Relaxed structures from a DFT study of these cases:
- solid W(C2H4)2(CO)4; molecular crystal, 2 formula units per primitive cell
- gaseous W(C2H4)2(CO)4; 2 formula units per primitive cell

They can include metastable forms, forms that only their symmetry keeps from distorting, and reference structures, such as a clean host or a free molecule. Many lattices were held, and may come from another functional.

The crystal (W(C2H4)2(CO)4), relaxed in rev-vdW-DF2 with the lattice free:
{"group": "Aea2", "cell": {"a": 12.408, "b": 6.304, "c": 12.447}, "sites": [["C", "8b", 0.0643, 0.3083, 0.6179], ["C", "8b", 0.0801, 0.3342, 0.3858], ["C", "8b", 0.1164, 0.2787, 0.9624], ["C", "8b", 0.1658, 0.154, 0.0431], ["H", "8b", 0.0804, 0.4306, 0.9845], ["H", "8b", 0.1449, 0.2695, 0.8794], ["H", "8b", 0.1673, 0.2104, 0.126], ["H", "8b", 0.2317, 0.0475, 0.0214], ["O", "8b", 0.1009, 0.197, 0.683], ["O", "8b", 0.1262, 0.2396, 0.3201], ["W", "4a", 0, 0, 0.0022]]}

A free molecule (8 C, 8 H, 4 O and 1 W atoms), relaxed in rev-vdW-DF2:
21
pbc="F F F"
H -1.858 0.747 2.106
H -0.393 1.85 2.206
H -0.412 -1.218 2.606
H 1.053 -0.115 2.706
H -0.058 -1.789 -2.29
H -1.124 -0.34 -2.658
H 1.929 -0.293 -2.154
H 0.863 1.156 -2.523
O -1.831 2.504 -0.806
O -2.58 -1.901 -0.012
O 2.526 1.944 0.337
O 1.885 -2.547 0.48
C -1.166 1.596 -0.517
C -1.645 -1.211 -0.004
C 1.609 1.239 0.218
C 1.202 -1.624 0.303
C -0.774 0.844 2.024
C 0.048 -0.274 2.309
C -0.202 -0.71 -2.205
C 0.927 0.141 -2.128
W 0 0 0
